Relaxed point defects in LaNb7O12 (P21/c)

Each is one defect in a periodic cell, named by the atoms that it adds and removes. Nearby atoms may have rearranged, and its site needn't be the most stable one. Unless it was free, the lattice is the bulk crystal's, which may come from another functional.

One interstitial Na atom (La4NaNb28O48, charge -1, atomic moments summing to 1.8 μB), loosely relaxed in r2SCAN:
81
Lattice="0 9.2244 0 -2.5681 0 10.0177 10.7969 0 0.0052" pbc="T T T"
O 10.792 4.7 0.011
O 4.526 2.266 0.194
Nb 4.402 5.809 0.297
Nb 9.092 3.445 0.374
O 8.988 7.031 0.42
La 3.757 0.039 0.455
O 7.597 2.069 0.77
Nb 7.5 5.648 0.911
Nb 1.371 3.612 1.189
O 1.259 7.072 1.205
Na 0.958 1.046 1.263
O 5.787 4.562 1.395
O 5.884 9.218 1.396
Nb 10.297 7.961 1.63
O -0.406 2.523 1.831
O 4.065 7.129 1.838
Nb 4.046 3.498 1.862
O 8.668 9.109 2.082
O 2.528 2.176 2.239
O 8.701 4.565 2.153
Nb 2.521 5.802 2.342
Nb 7.11 1.133 2.674
O 6.948 6.696 2.804
O 0.728 9.094 2.909
O 0.917 4.614 2.972
O 5.547 2.491 3.103
O 9.932 6.925 3.222
Nb 5.501 8.111 3.16
Nb -0.864 3.626 3.439
O 3.775 4.642 3.585
O 3.735 9.214 3.583
O 8.354 2.39 3.801
Nb 8.149 8.043 3.858
Nb 1.974 1.059 4.101
O 1.983 6.694 4.237
La 6.08 4.754 4.486
O 0.475 2.435 4.561
Nb 5.155 1.238 4.658
Nb 0.433 8.013 4.655
O 4.988 6.872 4.8
O -1.266 4.626 5.029
O -1.281 9.197 5.041
O 3.259 2.337 5.186
Nb 3.113 7.982 5.325
Nb 7.811 1.182 5.39
La 2.186 4.466 5.508
O 7.751 6.763 5.46
O 6.278 2.524 5.775
Nb 6.254 8.149 5.921
Nb 0.099 1.161 6.196
O -0.07 6.815 6.252
O 4.521 0.017 6.381
O 4.491 4.587 6.411
Nb 9.089 5.675 6.645
O -1.711 2.161 6.847
Nb 2.792 1.111 6.853
O 2.717 6.701 6.869
O 7.34 4.678 7.053
O 7.411 0.043 7.161
O 1.305 2.498 7.225
Nb 1.204 8.087 7.327
Nb 5.779 3.465 7.671
O 5.63 7.126 7.803
O -0.499 4.66 7.868
O -0.361 0.074 7.991
O 4.273 2.079 8.136
Nb 4.17 5.698 8.153
O 8.649 6.83 8.182
Nb 8.641 1.003 8.398
O 2.436 4.58 8.603
O 2.547 9.187 8.574
O 7.053 2.228 8.802
Nb 6.842 5.769 8.805
Nb 0.666 3.533 9.094
O 0.736 7.138 9.215
La 4.929 9.066 9.46
O -0.896 2.213 9.602
Nb -0.823 5.848 9.611
Nb 3.865 3.344 9.682
O 3.695 6.957 9.803
O 8.04 9.134 9.963

One interstitial Na atom (La4NaNb28O48, atomic moments summing to 0.9 μB), loosely relaxed in r2SCAN:
81
Lattice="0 9.2244 0 -2.5681 0 10.0177 10.7969 0 0.0052" pbc="T T T"
O 10.792 4.699 0.011
O 4.526 2.271 0.194
Nb 4.405 5.808 0.298
Nb 9.091 3.446 0.371
O 8.994 7.028 0.43
La 3.763 0.037 0.465
O 7.598 2.075 0.774
Nb 7.498 5.653 0.914
Nb 1.369 3.61 1.184
O 1.249 7.068 1.205
Na 0.965 1.042 1.261
O 5.794 4.561 1.401
O 5.891 9.216 1.399
Nb 10.299 7.963 1.629
O -0.407 2.52 1.83
O 4.064 7.121 1.843
Nb 4.046 3.503 1.862
O 8.674 9.11 2.091
O 2.526 2.183 2.24
O 8.724 4.573 2.163
Nb 2.518 5.797 2.339
Nb 7.108 1.129 2.675
O 6.95 6.698 2.807
O 0.726 9.094 2.91
O 0.893 4.614 2.968
O 5.55 2.49 3.102
O 9.936 6.932 3.218
Nb 5.5 8.11 3.161
Nb -0.869 3.618 3.43
O 3.761 4.641 3.586
O 3.733 9.215 3.58
O 8.368 2.396 3.801
Nb 8.154 8.04 3.86
Nb 1.977 1.061 4.099
O 1.979 6.694 4.236
La 6.069 4.754 4.476
O 0.466 2.442 4.553
Nb 5.156 1.236 4.659
Nb 0.433 8.016 4.654
O 4.986 6.875 4.802
O -1.263 4.631 5.02
O -1.281 9.196 5.044
O 3.259 2.337 5.184
Nb 3.11 7.986 5.323
Nb 7.81 1.18 5.389
La 2.196 4.467 5.519
O 7.749 6.753 5.467
O 6.282 2.524 5.777
Nb 6.246 8.142 5.925
Nb 0.101 1.163 6.193
O -0.08 6.808 6.256
O 4.525 0.018 6.386
O 4.505 4.59 6.413
Nb 9.093 5.677 6.646
Nb 2.791 1.109 6.85
O -1.712 2.163 6.845
O 2.714 6.708 6.873
O 7.364 4.672 7.063
O 7.418 0.041 7.162
O 1.304 2.496 7.221
Nb 1.204 8.087 7.329
Nb 5.781 3.466 7.674
O 5.633 7.122 7.809
O -0.523 4.65 7.861
O -0.374 0.075 7.989
O 4.275 2.081 8.134
Nb 4.169 5.698 8.152
O 8.649 6.832 8.175
Nb 8.639 1.004 8.387
O 2.432 4.582 8.599
O 2.535 9.191 8.571
O 7.066 2.228 8.804
Nb 6.843 5.77 8.811
Nb 0.67 3.525 9.088
O 0.735 7.134 9.216
La 4.926 9.066 9.458
O -0.903 2.215 9.595
Nb -0.829 5.853 9.607
Nb 3.87 3.348 9.68
O 3.698 6.953 9.805
O 8.04 9.139 9.96

One interstitial Na atom (La8NaNb56O96, charge +1), loosely relaxed in r2SCAN:
161
Lattice="8.2289 0 10.0229 2.5681 9.2244 -10.0177 -2.5681 9.2244 10.0177" pbc="T T T"
Nb 2.162 8.45 -8.413
O 3.4 9.261 -7.177
Nb 4.586 10.34 -5.902
O 3.064 11.711 -5.451
Nb 3.014 8.089 -5.381
O 1.296 9.271 -5.027
O 2.465 6.845 -3.813
Nb 2.662 10.42 -3.82
O 7.086 9.23 -3.582
Nb 0.878 5.673 -3.421
O 0.855 11.428 -3.163
O 5.263 6.72 -3.128
Nb 5.344 10.34 -3.136
O 3.876 11.748 -2.793
Nb 3.743 8.097 -2.673
O 2.06 4.651 -2.189
O 2.161 9.307 -2.062
O 2.053 13.875 -2.149
Nb 0.418 10.279 -1.609
O 5.008 9.211 -1.41
Nb 3.261 3.534 -0.932
Nb 3.273 12.762 -0.918
O 3.235 7.137 -0.791
O 1.75 2.158 -0.461
La 7.301 9.089 -0.532
Nb 1.71 5.796 -0.403
O 1.769 11.373 -0.448
Nb 1.718 15.029 -0.374
Nb 6.431 12.605 -0.321
O 6.262 6.955 -0.18
O 0.004 4.613 -0.013
O 0.003 9.232 0.004
O -0.006 13.817 0.026
O 4.545 11.498 0.189
Nb 4.366 5.852 0.314
La 3.458 9.372 0.522
O 7.558 11.325 0.787
Nb 1.369 3.447 1.176
O 1.18 7.016 1.206
Nb 1.406 12.646 1.189
O 1.146 16.269 1.229
O 5.784 4.596 1.405
O 5.776 9.254 1.422
O 5.807 13.833 1.402
O -0.431 2.405 1.839
O -0.419 11.635 1.846
Nb 4.045 3.506 1.855
O 3.98 7.121 1.868
Nb 4.07 12.732 1.857
Na -0.459 14.953 1.874
O 3.987 16.35 1.877
O 8.613 9.204 2.023
O 2.581 2.111 2.209
O 2.612 11.31 2.211
Nb 2.458 5.75 2.328
Nb 2.49 14.981 2.341
Nb 7.023 10.392 2.682
O 6.946 6.737 2.796
O 0.773 9.18 2.848
O 0.868 4.547 2.936
O 0.893 13.71 2.964
Nb 5.458 8.122 3.149
O 9.946 7.216 3.205
O 5.522 11.745 3.154
Nb -0.867 3.566 3.404
Nb -0.892 12.603 3.491
O 3.724 4.627 3.585
O 3.719 9.201 3.609
O 3.739 13.856 3.589
Nb 8.128 8.096 3.837
O 8.317 11.65 3.79
Nb 2.003 10.278 4.083
O 1.956 6.693 4.224
O 1.954 15.953 4.215
La 6.044 4.765 4.477
La 6.069 13.98 4.496
Nb 0.428 8.025 4.616
O 0.497 11.651 4.566
Nb 5.14 1.235 4.704
Nb 5.133 10.466 4.706
O 4.986 6.885 4.817
O 4.982 16.094 4.833
O -1.282 9.217 5
O 9.506 13.831 5.018
O -1.268 13.854 4.956
O 3.275 2.365 5.229
O 3.242 11.565 5.206
Nb 3.091 7.974 5.334
Nb 3.097 17.214 5.341
O 7.768 6.788 5.445
Nb 7.807 10.429 5.405
La 2.176 4.478 5.539
La 2.192 13.701 5.528
O 6.285 2.514 5.796
O 6.271 11.754 5.8
Nb 6.255 8.153 5.938
O -0.104 6.81 6.225
Nb 0.097 10.362 6.194
O 4.511 4.607 6.426
O 4.513 9.226 6.423
O 4.501 13.825 6.434
Nb 9.096 14.88 6.634
O -1.702 11.438 6.798
O 2.696 6.707 6.886
Nb 2.769 10.325 6.87
O 7.36 4.693 7.047
O 7.35 13.907 7.084
O 7.471 9.263 7.17
O 1.291 11.72 7.211
Nb 1.177 8.073 7.346
Nb 5.775 3.48 7.676
Nb 5.761 12.696 7.687
O 5.654 7.122 7.809
O 5.647 16.347 7.837
O -0.411 9.294 7.952
O 4.239 11.324 8.138
O 4.261 2.105 8.15
Nb 4.185 5.72 8.16
O 8.665 6.799 8.161
Nb 4.172 14.939 8.169
O 8.65 16.013 8.196
Nb -2.135 10.333 8.347
O 2.438 4.628 8.615
O 2.441 9.201 8.6
O 2.426 13.844 8.607
O 7.061 2.22 8.795
Nb 6.865 5.781 8.828
O 7.035 11.418 8.799
Nb 6.84 14.997 8.854
O 0.669 7.138 9.238
La 4.769 9.072 9.482
Nb 3.835 12.587 9.693
O 3.707 6.957 9.826
O 8.234 0.035 9.979
O 1.951 11.489 10.206
Nb 1.815 5.857 10.335
Nb 6.521 3.435 10.407
Nb 6.488 12.613 10.407
O 6.481 7.071 10.461
La 0.903 9.366 10.548
O 6.528 16.254 10.537
O 4.961 11.281 10.792
Nb 4.976 5.693 10.94
Nb 4.94 14.898 10.94
O 3.202 9.219 11.441
Nb 7.816 8.169 11.624
O 6.062 9.137 12.083
O 6.189 4.583 12.181
O 6.121 13.692 12.205
Nb 4.456 10.331 12.684
O 4.361 6.701 12.83
O 7.373 7.033 13.189
Nb 2.887 8.102 13.186
O 2.95 11.714 13.154
O 1.155 9.216 13.633
Nb 5.569 8.04 13.848
O 5.713 11.587 13.807
Nb 5.221 10.373 15.424
O 5.186 6.756 15.486
Nb 3.679 8.13 15.97
O 4.899 9.252 17.197
